Relaxed structures: Fm-3m NaF(100) on I4/mmm OsAl2(001)

5 cells of NaF(100) on 5 of OsAl2(001), with [03-1] along [2-10]; the film is strained by −2.0% and −2.0% in the plane and +0.9% along its normal. The learned potential PET-MAD placed the film on the substrate, for up to three pairs of terminations. DFT then relaxed up to 6 Å on each side of the interface, with the rest of the substrate held and the rest of the film rigid, and the same atoms of each slab alone.

The interface (60 Al, 40 F, 40 Na and 30 Os atoms), relaxed in r2SCAN+rVV10:
170
Lattice="3.1491 6.2982 0 -6.2982 3.1491 0 0 0 56" pbc="T T F"
Al -6.293 3.151 6.797
Al -3.144 3.151 6.797
Al 0.006 3.151 6.797
Al -3.144 6.3 6.797
Al 0.006 6.3 6.797
Os -1.569 1.575 8.112
Os -4.718 4.724 8.112
Os -1.569 4.724 8.112
Os 1.58 4.724 8.112
Os -1.569 7.873 8.112
Al -6.295 3.15 9.432
Al -3.146 3.15 9.432
Al 0.004 3.15 9.432
Al -3.146 6.299 9.432
Al 0.004 6.299 9.432
Al -1.573 1.575 10.912
Al -4.722 4.724 10.912
Al -1.573 4.724 10.912
Al 1.576 4.724 10.912
Al -1.573 7.874 10.912
Os 0 0 12.217
Os -3.149 3.149 12.217
Os 0 3.149 12.217
Os -3.149 6.298 12.217
Os 0 6.298 12.217
Al -1.575 1.575 13.554
Al -4.724 4.724 13.554
Al -1.575 4.724 13.554
Al 1.575 4.724 13.554
Al -1.574 7.873 13.554
Al 0 0 15.022
Al -3.149 3.149 15.022
Al 0 3.149 15.022
Al -3.149 6.298 15.022
Al 0 6.298 15.022
Os -1.575 1.575 16.359
Os -4.724 4.724 16.359
Os -1.575 4.724 16.359
Os 1.575 4.724 16.359
Os -1.574 7.873 16.359
Al 0 0 17.696
Al -3.149 3.149 17.696
Al 0 3.149 17.696
Al -3.149 6.298 17.696
Al 0 6.298 17.696
Al -1.575 1.575 19.165
Al -4.724 4.724 19.165
Al -1.574 4.724 19.165
Al 1.575 4.724 19.165
Al -1.574 7.873 19.165
Os 0 0 20.502
Os -3.149 3.149 20.502
Os 0 3.149 20.502
Os -3.149 6.298 20.502
Os 0 6.298 20.502
Al -1.575 1.575 21.839
Al -4.724 4.724 21.839
Al -1.574 4.724 21.839
Al 1.575 4.724 21.839
Al -1.574 7.873 21.839
Al 0 0 23.307
Al -3.149 3.149 23.307
Al 0 3.149 23.307
Al -3.149 6.298 23.307
Al 0 6.298 23.307
Os -1.575 1.575 24.644
Os -4.724 4.724 24.644
Os -1.574 4.724 24.644
Os 1.575 4.724 24.644
Os -1.574 7.873 24.644
Al -3.14 3.141 25.988
Al -0.001 3.149 25.992
Al -3.158 6.306 25.989
Al 0.007 6.304 25.98
Al 3.142 6.292 25.98
Al -4.732 4.702 27.426
Al -1.567 4.744 27.428
Al -1.576 1.551 27.468
Al 1.574 4.746 27.467
Al -1.574 7.872 27.453
Os -3.133 3.143 28.743
Os 0 3.148 28.692
Os -3.167 6.303 28.739
Os 0.018 6.298 28.8
Os 3.129 6.297 28.798
Al -4.721 4.73 30.03
Al -1.579 4.717 30.035
Al -1.578 7.87 30.067
Al -1.501 1.701 30.21
Al 1.5 4.596 30.211
F -1.375 1.99 32.114
F 1.362 4.316 32.119
Na -3.557 2.573 32.781
Na -2.761 6.911 32.797
Na -0.966 4.515 32.907
Na -5.362 4.973 32.898
Na 1.562 6.306 32.985
F -3.165 4.741 33.227
F -0.579 6.66 33.271
F -2.591 9.124 33.268
F 0.877 1.968 35.302
F -0.907 4.366 35.301
Na -5.647 2.844 35.409
Na -3.165 4.741 35.384
F 1.56 6.314 35.4
Na -0.679 6.641 35.411
Na -1.303 2.199 35.483
F -3.444 2.545 35.465
Na 1.273 4.133 35.485
F -2.883 6.938 35.46
Na 0.936 1.906 37.703
F -1.266 2.223 37.738
Na -3.482 2.534 37.725
F -5.686 2.862 37.726
F 1.235 4.111 37.738
Na -0.968 4.427 37.702
F -3.165 4.742 37.715
Na 1.559 6.316 37.72
F -0.643 6.62 37.726
Na -2.847 6.95 37.724
F 0.929 1.907 40.028
Na -1.275 2.222 40.028
F -3.479 2.537 40.028
Na -5.684 2.852 40.028
Na 1.244 4.112 40.028
F -0.96 4.427 40.028
Na -3.165 4.742 40.028
F 1.559 6.316 40.028
Na -0.645 6.631 40.028
F -2.85 6.946 40.028
Na 0.929 1.907 42.322
F -1.275 2.222 42.322
Na -3.479 2.537 42.322
F -5.684 2.852 42.322
F 1.244 4.112 42.322
Na -0.96 4.427 42.322
F -3.165 4.742 42.322
Na 1.559 6.316 42.322
F -0.645 6.631 42.322
Na -2.85 6.946 42.322
F 0.929 1.907 44.615
Na -1.275 2.222 44.615
F -3.479 2.537 44.615
Na -5.684 2.852 44.615
Na 1.244 4.112 44.615
F -0.96 4.427 44.615
Na -3.165 4.742 44.615
F 1.559 6.316 44.615
Na -0.645 6.631 44.615
F -2.85 6.946 44.615
Na 0.935 1.911 46.925
F -1.268 2.227 46.918
Na -3.474 2.541 46.925
F -5.677 2.856 46.918
F 1.251 4.116 46.918
Na -0.954 4.43 46.925
F -3.158 4.746 46.918
Na 1.565 6.32 46.925
F -0.639 6.635 46.918
Na -2.844 6.95 46.925
Na -1.275 2.221 49.213
Na -5.684 2.851 49.213
Na 1.244 4.111 49.213
Na -3.164 4.74 49.213
Na -0.645 6.63 49.213
F 0.93 1.907 49.253
F -3.479 2.537 49.253
F -0.959 4.426 49.253
F 1.56 6.316 49.253
F -2.849 6.946 49.253

The strained slab of Fm-3m NaF(100) alone (40 F and 40 Na atoms), relaxed in r2SCAN+rVV10:
80
Lattice="3.1491 6.2982 0 -6.2982 3.1491 0 0 0 30.24" pbc="T T F"
Na 0.927 1.905 7.067
F -1.277 2.22 7.052
Na -3.481 2.533 7.067
F -5.686 2.85 7.051
F 1.242 4.109 7.052
Na -0.963 4.424 7.068
F -3.167 4.739 7.05
Na 1.557 6.314 7.07
F -0.647 6.628 7.051
Na -2.853 6.944 7.067
F 0.927 1.905 9.368
Na -1.277 2.221 9.365
F -3.482 2.535 9.368
Na -5.687 2.85 9.363
Na 1.24 4.109 9.365
F -0.963 4.425 9.368
Na -3.167 4.739 9.362
F 1.556 6.314 9.369
Na -0.648 6.629 9.364
F -2.853 6.944 9.368
Na 0.927 1.905 11.674
F -1.277 2.221 11.674
Na -3.482 2.536 11.674
F -5.686 2.85 11.674
F 1.241 4.11 11.674
Na -0.963 4.426 11.674
F -3.167 4.74 11.674
Na 1.556 6.315 11.675
F -0.648 6.63 11.674
Na -2.852 6.944 11.674
F 0.927 1.906 13.98
Na -1.277 2.221 13.98
F -3.482 2.536 13.98
Na -5.686 2.851 13.98
Na 1.242 4.111 13.98
F -0.962 4.426 13.98
Na -3.167 4.741 13.98
F 1.557 6.315 13.98
Na -0.648 6.63 13.98
F -2.852 6.945 13.98
Na 0.927 1.906 16.274
F -1.277 2.221 16.274
Na -3.482 2.536 16.274
F -5.686 2.851 16.274
F 1.242 4.111 16.274
Na -0.962 4.426 16.274
F -3.167 4.741 16.274
Na 1.557 6.315 16.274
F -0.648 6.63 16.274
Na -2.852 6.945 16.274
F 0.927 1.906 18.567
Na -1.277 2.221 18.567
F -3.482 2.536 18.567
Na -5.686 2.851 18.567
Na 1.242 4.111 18.567
F -0.962 4.426 18.567
Na -3.167 4.741 18.567
F 1.557 6.315 18.567
Na -0.648 6.63 18.567
F -2.852 6.945 18.567
Na 0.933 1.91 20.877
F -1.27 2.225 20.869
Na -3.476 2.54 20.877
F -5.679 2.855 20.869
F 1.249 4.115 20.869
Na -0.957 4.429 20.877
F -3.16 4.745 20.869
Na 1.563 6.319 20.877
F -0.641 6.634 20.869
Na -2.846 6.949 20.877
F 0.928 1.906 23.205
Na -1.277 2.22 23.165
F -3.481 2.536 23.205
Na -5.686 2.85 23.165
Na 1.242 4.109 23.165
F -0.962 4.425 23.205
Na -3.167 4.739 23.165
F 1.558 6.315 23.205
Na -0.647 6.629 23.165
F -2.851 6.944 23.205
